Relaxed point defects in SrTiO3 (Pm-3m)

Each is one defect in a periodic cell, named by the atoms that it adds and removes. Nearby atoms may have rearranged, and its site needn't be the most stable one. Unless it was free, the lattice is the bulk crystal's, which may come from another functional.

Pb in place of one Ti atom (O36PbSr12Ti11), relaxed in r2SCAN:
60
Lattice="3.907 7.8141 3.907 3.907 3.907 -7.8141 -3.907 7.8141 -3.907" pbc="T T T"
O 1.678 11.608 -9.565
O 1.963 5.988 -7.819
Sr 0.018 7.804 -7.815
O 1.961 9.581 -7.812
Sr -0.055 11.71 -7.76
O 1.987 13.943 -7.704
O 2.112 3.917 -5.987
O 2.086 11.724 -6.012
Ti 1.918 5.842 -5.854
O 3.915 9.622 -5.884
Ti 1.953 9.746 -5.855
Ti -1.956 9.801 -5.897
O 0 9.93 -5.875
O 0.001 13.509 -5.857
O 3.894 17.378 -5.873
O 3.799 6.145 -5.83
Ti 1.971 13.668 -5.814
O 3.918 13.814 -5.827
O 1.754 7.827 -5.742
O 5.719 11.734 -5.731
O 1.799 15.642 -5.666
O -1.972 9.492 -4.022
Sr 0.068 11.745 -3.958
O 1.957 2.123 -3.919
Sr 0.008 3.913 -3.913
O 1.905 5.727 -3.899
O -1.945 5.987 -3.914
Sr 0.029 7.78 -3.932
Sr 3.901 7.862 -3.875
O 5.859 9.634 -3.914
O 1.997 9.898 -3.925
Sr 3.912 11.725 -3.895
Sr 7.788 11.699 -3.929
O 1.951 13.503 -3.903
O -1.707 11.835 -2.191
O 2.104 15.609 -2.158
O 2.16 7.797 -2.09
O 0.117 9.472 -1.979
Ti 5.896 9.738 -1.951
Pb -1.946 9.768 -1.955
O 3.923 9.922 -1.95
O 3.892 13.519 -1.97
Ti -1.929 5.835 -1.929
Ti 1.978 5.909 -1.942
O -0.009 6.018 -1.934
Ti 2.001 9.806 -1.941
Ti 1.941 13.726 -1.945
O 0.01 13.871 -1.946
O 1.816 3.9 -1.808
O 1.793 11.705 -1.84
Sr -0.02 3.931 -0.021
O 1.951 6.056 -0.013
Sr 0.038 7.805 0.039
Sr 3.906 7.839 0.01
O 1.958 9.643 0.001
Sr 0.046 11.747 0.032
O 2.099 11.71 1.818
Ti 1.955 5.891 1.947
O 3.903 9.628 1.923
Ti 1.964 9.771 1.964

Pb in place of one Ti atom (O36PbSr12Ti11, charge +2), loosely relaxed in r2SCAN:
60
Lattice="3.907 7.8141 3.907 3.907 3.907 -7.8141 -3.907 7.8141 -3.907" pbc="T T T"
O 0.709 12.207 -9.681
O 1.966 9.809 -7.865
O 1.997 5.961 -7.814
Sr -0.01 7.828 -7.794
Sr 3.897 7.842 -7.822
Sr 3.973 11.688 -7.686
O 2.06 13.865 -7.732
Sr 3.96 15.678 -7.731
Sr -0.118 11.677 -7.555
Ti 1.835 5.807 -5.876
O 3.935 9.698 -5.876
Ti -1.988 9.777 -5.874
O 0.047 9.774 -5.858
Ti 5.843 9.796 -5.873
O 2.068 11.715 -5.926
Ti 5.848 13.628 -5.853
O 3.945 17.443 -5.866
O 3.881 5.754 -5.769
O 2.033 7.754 -5.811
Ti 1.964 9.794 -5.837
O 5.757 11.739 -5.752
O 0.039 13.554 -5.85
Ti 1.962 13.714 -5.802
O 3.956 13.815 -5.81
O 1.881 15.638 -5.71
Sr 0.105 7.76 -4.035
O -1.931 9.471 -3.995
Sr 0.072 11.814 -3.984
O 1.974 2.076 -3.914
O 1.89 5.737 -3.896
O -1.964 6.067 -3.873
Sr 3.941 7.833 -3.882
O 5.894 9.62 -3.932
O 1.999 9.855 -3.915
Sr 3.889 11.716 -3.901
O 1.982 13.533 -3.895
O 2.254 7.787 -2.072
O 5.907 11.704 -2.096
O 2.038 15.594 -2.14
O -1.77 3.931 -2.049
Ti -1.925 5.715 -1.951
O 0.204 9.207 -1.961
Pb -1.713 9.817 -1.969
Ti 5.92 9.783 -1.954
O 3.944 9.882 -1.955
O 3.884 13.564 -1.955
O 0.003 13.788 -1.985
Ti 1.948 5.955 -1.948
O -0.035 6.13 -1.94
Ti 2.057 9.791 -1.942
Ti 1.897 13.722 -1.947
O 1.874 3.888 -1.809
O 1.782 11.684 -1.838
O 1.952 6.04 -0.019
Sr 3.925 7.839 -0.025
O 1.985 9.683 0.019
Sr 3.945 11.687 -0.014
O 2.066 4.013 1.66
O 3.922 9.673 1.936
Sr 3.818 7.781 3.752

Pb in place of one Ti atom (O36PbSr12Ti11, charge -2), loosely relaxed in r2SCAN:
60
Lattice="3.907 7.8141 3.907 3.907 3.907 -7.8141 -3.907 7.8141 -3.907" pbc="T T T"
O -0.034 9.844 -9.678
Pb 2.08 13.498 -9.614
O 2.033 10.021 -7.871
Sr -0.08 11.632 -7.793
Sr 3.861 15.656 -7.709
O 1.325 13.675 -7.501
O 3.754 5.726 -6.164
O 3.835 13.547 -6.109
O 2.06 7.856 -6.043
O -0.002 9.652 -6.024
Ti 1.954 5.83 -5.86
Ti 1.966 9.771 -5.865
O 2.063 15.646 -5.878
Ti -1.941 9.727 -5.817
O 3.864 9.951 -5.791
Ti 1.918 13.663 -5.801
Ti 5.845 13.678 -5.841
O -0.004 6.096 -5.732
O -2.088 7.828 -5.705
O 5.606 7.937 -5.69
O 1.789 11.733 -5.709
O 5.683 15.565 -5.71
Sr 0.09 7.814 -3.977
O 1.89 9.638 -3.953
O -1.791 10.056 -4.031
Sr 3.943 11.686 -3.967
Sr 7.755 11.672 -3.958
Sr 0.02 3.875 -3.887
O 2.082 6.02 -3.917
Sr 3.858 7.865 -3.883
O 5.93 9.9 -3.892
Sr 0.032 11.769 -3.919
O 5.604 13.549 -3.945
O 2.055 13.807 -3.859
Sr 3.891 15.601 -3.88
O -1.922 7.486 -2.601
O 2.349 11.751 -2.165
O 2.061 3.955 -2.131
O 3.941 9.602 -2.052
O -0.017 5.667 -2.041
Ti -1.927 5.807 -1.975
O -0.008 13.545 -2.044
Ti 1.973 5.843 -1.931
O 1.692 7.853 -1.876
Ti 5.857 9.741 -1.929
Ti 1.998 9.782 -1.926
O 0.296 10.363 -1.909
Ti 2.021 13.576 -1.916
O -0.031 2.06 -1.817
O 5.685 11.734 -1.828
O 3.79 6.038 -1.589
O 1.854 13.245 -0.068
Sr 0.033 3.869 0.03
O 1.758 5.754 0.022
O 5.737 9.7 0.006
O 2.117 9.859 0.002
Sr 0.122 7.7 0.1
Sr 3.942 7.842 0.08
O 2.046 7.826 1.849
Ti 1.976 5.821 1.957

Pb in place of one Ti atom (O36PbSr12Ti11, charge -1, atomic moments summing to 1 μB), loosely relaxed in r2SCAN:
60
Lattice="3.907 7.8141 3.907 3.907 3.907 -7.8141 -3.907 7.8141 -3.907" pbc="T T T"
O -0.023 9.865 -9.688
Pb 1.977 13.627 -9.73
Sr 3.904 7.808 -7.807
O 2.035 9.954 -7.844
Sr -0.064 11.63 -7.784
Sr 3.915 15.662 -7.729
O 1.535 13.561 -7.628
O 3.746 5.714 -6.17
O 3.86 13.552 -6.063
O 2.056 7.841 -6.008
O -0.004 9.653 -6.013
Ti 1.926 5.826 -5.854
Ti -1.938 9.729 -5.857
O 2.054 15.638 -5.95
O -0.021 6.05 -5.758
Ti 1.968 9.755 -5.837
O 3.867 9.966 -5.796
Ti 1.964 13.646 -5.807
Ti 5.865 13.67 -5.829
O -2.082 7.83 -5.713
O 5.589 7.955 -5.671
O 1.802 11.726 -5.7
O 5.701 15.589 -5.74
Sr 0.076 7.787 -3.959
O -1.799 10.074 -4.043
O 2.065 6.01 -3.924
O 1.872 9.637 -3.928
O 5.928 9.928 -3.896
Sr 3.914 11.693 -3.914
Sr 0.058 11.762 -3.901
O 5.621 13.556 -3.944
O 2.036 13.814 -3.878
Sr 3.899 15.604 -3.888
Sr 3.868 7.827 -3.838
O -1.834 7.623 -2.359
O 2.049 3.942 -2.145
O 3.922 9.625 -2.054
O 2.193 11.744 -2.121
O -0.012 5.678 -2.037
O -0.02 13.552 -2.035
Ti -1.92 5.815 -1.93
Ti 1.977 5.823 -1.936
O 1.749 7.831 -1.865
Ti 1.996 9.744 -1.911
Ti 5.867 9.745 -1.949
Ti 1.984 13.609 -1.916
O -0.026 2.058 -1.824
O 0.175 10.153 -1.843
O 5.681 11.727 -1.821
O 3.835 6.013 -1.722
O 1.801 5.755 0.01
Sr 3.929 7.818 0.04
O 5.74 9.671 -0.009
O 2.102 9.863 0.002
Sr 3.912 11.69 0.022
O 1.854 13.417 -0.037
Sr -0.019 15.561 -0.04
Sr 0.074 7.741 0.058
O 2.049 7.831 1.836
Ti 1.958 5.866 1.956
